Relaxed structures: Ibam SiSe2(110) on Pm-3m LaAlO3(110)

3 cells of SiSe2(110) on 5 of LaAlO3(110), with [1-11] along [1-11]; the film is strained by +2.9% and −1.8% in the plane and +0.1% along its normal. The learned potential PET-MAD placed the film on the substrate, for up to three pairs of terminations. DFT then relaxed up to 6 Å on each side of the interface, with the rest of the substrate held and the rest of the film rigid, and the same atoms of each slab alone.

The interface (35 Al, 35 La, 105 O, 48 Se and 24 Si atoms), relaxed in r2SCAN+rVV10:
247
Lattice="3.7748 5.3384 0 -11.3245 10.6769 0 0 0 51.84" pbc="T T F"
O -1.887 4.324 6.658
O 1.888 4.324 6.658
O -9.436 9.662 6.658
O -5.662 9.662 6.658
O -1.887 9.662 6.658
O 0.001 2.529 7.559
La -3.774 5.275 7.623
La 0.001 5.275 7.623
O -7.549 7.867 7.559
O -3.774 7.867 7.559
O 0.001 7.867 7.559
La -7.549 10.614 7.623
La -3.774 10.614 7.623
O -7.549 13.205 7.559
La -7.549 15.952 7.623
Al -1.886 2.825 7.732
Al 1.889 2.824 7.732
Al -5.661 8.163 7.732
Al -1.886 8.163 7.732
Al -5.661 13.501 7.732
O -5.661 6.617 8.867
O -1.886 6.617 8.867
O 1.889 6.617 8.867
O -9.435 11.955 8.867
O -5.661 11.955 8.867
O -1.887 3.895 9.184
O 1.887 3.895 9.184
O -9.437 9.234 9.184
O -5.662 9.234 9.184
O -1.887 9.234 9.184
O 0 0.019 10.343
Al -5.661 5.342 10.342
Al -1.886 5.342 10.342
Al 1.888 5.342 10.342
O -3.775 5.357 10.343
O 0 5.357 10.343
Al -9.436 10.68 10.342
O -7.549 10.696 10.343
Al -5.661 10.68 10.342
O -3.775 10.696 10.343
La -0.002 2.647 10.368
La -7.551 7.986 10.368
La -3.777 7.986 10.368
La -0.002 7.985 10.368
La -7.551 13.324 10.368
O -5.662 6.718 11.636
O -1.887 6.718 11.636
O 1.888 6.718 11.636
O -9.436 12.057 11.636
O -5.662 12.057 11.636
O -1.885 4.064 11.751
O 1.89 4.064 11.751
O -9.435 9.403 11.751
O -5.66 9.403 11.751
O -1.885 9.403 11.751
La 0 0 13.019
Al -1.887 2.669 13.019
O 0 2.669 13.019
Al 1.887 2.669 13.019
La -3.775 5.338 13.019
La 0 5.338 13.019
O -7.55 8.008 13.019
Al -5.662 8.008 13.019
O -3.775 8.008 13.019
Al -1.887 8.008 13.019
O 0 8.008 13.019
La -7.55 10.677 13.019
La -3.775 10.677 13.019
O -7.55 13.346 13.019
Al -5.662 13.346 13.019
O -1.887 4.004 14.353
O 1.887 4.004 14.353
O -5.662 6.673 14.353
O -1.887 6.673 14.353
O 1.887 6.673 14.353
O -9.437 9.342 14.353
O -5.662 9.342 14.353
O -1.887 9.342 14.353
O -9.437 12.011 14.353
O -5.662 12.011 14.353
O 0 0 15.688
La 0 2.669 15.688
Al -5.662 5.338 15.688
O -3.775 5.338 15.688
Al -1.887 5.338 15.688
O 0 5.338 15.688
Al 1.887 5.338 15.688
La -7.55 8.008 15.688
La -3.775 8.008 15.688
La 0 8.008 15.688
Al -9.437 10.677 15.688
O -7.55 10.677 15.688
Al -5.662 10.677 15.688
O -3.775 10.677 15.688
La -7.55 13.346 15.688
O -1.887 4.004 17.022
O 1.887 4.004 17.022
O -5.662 6.673 17.022
O -1.887 6.673 17.022
O 1.887 6.673 17.022
O -9.437 9.342 17.022
O -5.662 9.342 17.022
O -1.887 9.342 17.022
O -9.437 12.011 17.022
O -5.662 12.011 17.022
La 0 0 18.357
Al -1.887 2.669 18.357
O 0 2.669 18.357
Al 1.887 2.669 18.357
La -3.775 5.338 18.357
La 0 5.338 18.357
O -7.55 8.008 18.357
Al -5.662 8.008 18.357
O -3.775 8.008 18.357
Al -1.887 8.008 18.357
O 0 8.008 18.357
La -7.55 10.677 18.357
La -3.775 10.677 18.357
O -7.55 13.346 18.357
Al -5.662 13.346 18.357
O -1.886 4.075 19.626
O 1.885 4.074 19.625
O -9.435 9.408 19.631
O -5.664 9.414 19.622
O -1.887 9.407 19.632
O -5.656 6.732 19.764
O -1.888 6.728 19.764
O 1.882 6.735 19.763
O -9.426 12.067 19.762
O -5.673 12.069 19.763
O -0.001 0.039 21.034
La 0.004 2.643 21.017
Al -5.662 5.338 21.047
Al -1.89 5.338 21.046
Al 1.891 5.339 21.038
La -7.552 7.992 21.022
La -3.773 7.967 21.011
La 0 7.996 21.022
Al -9.439 10.677 21.047
Al -5.662 10.674 21.039
O -3.774 10.722 21.034
La -7.551 13.316 21.016
O -3.777 5.347 21.055
O 0.004 5.369 21.055
O -7.549 10.679 21.066
O -1.867 3.89 22.189
O 1.903 3.88 22.187
O -9.483 9.236 22.202
O -5.612 9.215 22.181
O -1.929 9.226 22.203
O 1.896 6.589 22.548
O -9.432 11.932 22.546
O -5.672 11.928 22.548
O -5.656 6.583 22.555
O -1.897 6.59 22.55
Al -1.881 2.821 23.627
Al 1.893 2.814 23.644
Al -5.658 8.149 23.631
Al -1.894 8.145 23.642
Al -5.668 13.496 23.633
La 0.002 5.28 23.74
O -7.555 7.934 23.687
O 0.007 7.918 23.718
La -3.783 10.585 23.727
O 0 2.558 23.753
La -3.776 5.275 23.85
O -3.779 7.856 23.814
La -7.551 10.624 23.814
O -7.547 13.22 23.799
La -7.548 15.948 23.774
O 1.88 4.304 24.714
O -5.661 9.619 24.72
O -1.876 4.261 24.751
O -9.418 9.591 24.772
O -1.899 9.595 24.763
Se -7.106 6.913 26.489
Se -9.993 12.176 26.467
Se -1.332 6.797 26.575
Se -6.843 10.49 27.677
Se -4.229 5.017 27.888
Se 1.839 5.088 27.871
Si -7.642 8.401 28.136
Si -9.024 10.963 28.144
Si 1.001 2.998 28.179
Si -1.484 8.351 28.237
Si -0.352 5.584 28.262
Si -2.6 11.029 28.261
Se -6.065 14.208 28.519
Se -1.185 3.493 28.608
Se -3.621 9.031 28.631
Se -6.768 7.231 29.908
Se -9.386 12.433 29.858
Se -0.658 7.084 29.957
Se -3.843 5.125 31.575
Se 2.449 5.125 31.575
Se -6.359 10.464 31.575
Se -0.772 3.334 32.831
Se -3.288 8.672 32.831
Se -5.805 14.011 32.831
Si -2.927 3.929 33.296
Si -4.161 6.608 33.289
Si 2.13 6.608 33.289
Si -5.444 9.268 33.296
Si -6.678 11.946 33.289
Si -7.96 14.606 33.296
Se -6.316 7.202 33.755
Se -0.025 7.202 33.755
Se -8.833 12.541 33.755
Se -3.242 5.413 35.008
Se 3.049 5.413 35.008
Se -5.759 10.751 35.008
Se -0.366 3.632 36.681
Se -9.174 8.971 36.681
Se -2.883 8.971 36.681
Se -6.104 7.179 37.937
Se 0.188 7.179 37.937
Se -8.62 12.518 37.937
Si 0.549 2.436 38.402
Si -0.685 5.115 38.395
Si -1.968 7.775 38.402
Si -9.493 10.453 38.395
Si -3.202 10.453 38.395
Si -4.484 13.113 38.402
Se -0.323 0.371 38.861
Se -2.84 5.709 38.861
Se -5.357 11.048 38.861
Se 0.234 3.92 40.114
Se -8.574 9.258 40.114
Se -2.283 9.258 40.114
Se -5.486 7.143 41.8
Se 0.806 7.143 41.8
Se -8.002 12.481 41.8
Se -2.438 5.32 43.175
Se -11.247 10.658 43.175
Se -4.955 10.658 43.175
Si -3.342 3.253 43.526
Si -4.618 5.917 43.518
Si 1.674 5.917 43.518
Si -5.859 8.591 43.526
Si -7.134 11.255 43.518
Si -8.375 13.93 43.526
Se 0.78 3.849 43.907
Se -8.028 9.187 43.907
Se -1.737 9.187 43.907
Se -4.987 7.366 45.238
Se 1.304 7.366 45.238
Se -7.504 12.704 45.238

The strained slab of Ibam SiSe2(110) alone (48 Se and 24 Si atoms), relaxed in r2SCAN+rVV10:
72
Lattice="3.7748 5.3384 0 -11.3245 10.6769 0 0 0 32" pbc="T T F"
Se -1.194 6.87 6.62
Se -10.002 12.208 6.622
Se -3.712 12.208 6.62
Se -4.438 5.051 7.931
Se 1.855 5.053 7.932
Se -6.954 10.391 7.931
Si 0.964 2.986 8.342
Si -0.313 5.651 8.334
Si -7.843 8.323 8.339
Si -1.554 8.323 8.339
Si -9.121 10.99 8.336
Si -2.83 10.989 8.334
Se -1.211 3.582 8.713
Se -3.729 8.921 8.711
Se -6.243 14.258 8.712
Se -6.962 7.104 10.063
Se -0.67 7.104 10.062
Se -9.477 12.444 10.064
Se -3.851 5.024 11.724
Se 2.44 5.024 11.724
Se -6.368 10.362 11.724
Se -0.781 3.232 12.98
Se -3.297 8.571 12.98
Se -5.814 13.909 12.98
Si -2.936 3.828 13.445
Si -4.17 6.506 13.438
Si 2.121 6.506 13.438
Si -5.453 9.166 13.445
Si -6.687 11.845 13.438
Si -7.969 14.505 13.445
Se -6.325 7.101 13.904
Se -0.034 7.101 13.904
Se -8.841 12.44 13.904
Se -3.251 5.312 15.157
Se 3.04 5.312 15.157
Se -5.767 10.65 15.157
Se -0.375 3.531 16.83
Se -9.183 8.869 16.83
Se -2.892 8.869 16.83
Se -6.112 7.078 18.086
Se 0.179 7.078 18.086
Se -8.629 12.416 18.086
Si -0.694 5.013 18.544
Si -9.502 10.352 18.544
Si -3.211 10.352 18.544
Si 0.54 2.335 18.551
Si -1.977 7.673 18.551
Si -4.493 13.012 18.551
Se -2.849 5.608 19.01
Se 3.443 5.608 19.01
Se -5.365 10.946 19.01
Se 0.225 3.819 20.263
Se -8.583 9.157 20.263
Se -2.291 9.157 20.263
Se -5.494 7.042 21.949
Se 0.797 7.042 21.949
Se -8.011 12.38 21.949
Se -2.447 5.219 23.324
Se -4.964 10.557 23.324
Se -7.481 15.895 23.324
Si -4.627 5.815 23.667
Si 1.665 5.815 23.667
Si -5.867 8.49 23.675
Si 0.424 8.49 23.675
Si -7.143 11.154 23.667
Si -8.384 13.828 23.675
Se 0.771 3.747 24.056
Se -8.037 9.086 24.056
Se -1.746 9.086 24.056
Se -4.996 7.265 25.387
Se 1.295 7.265 25.387
Se -7.513 12.603 25.387
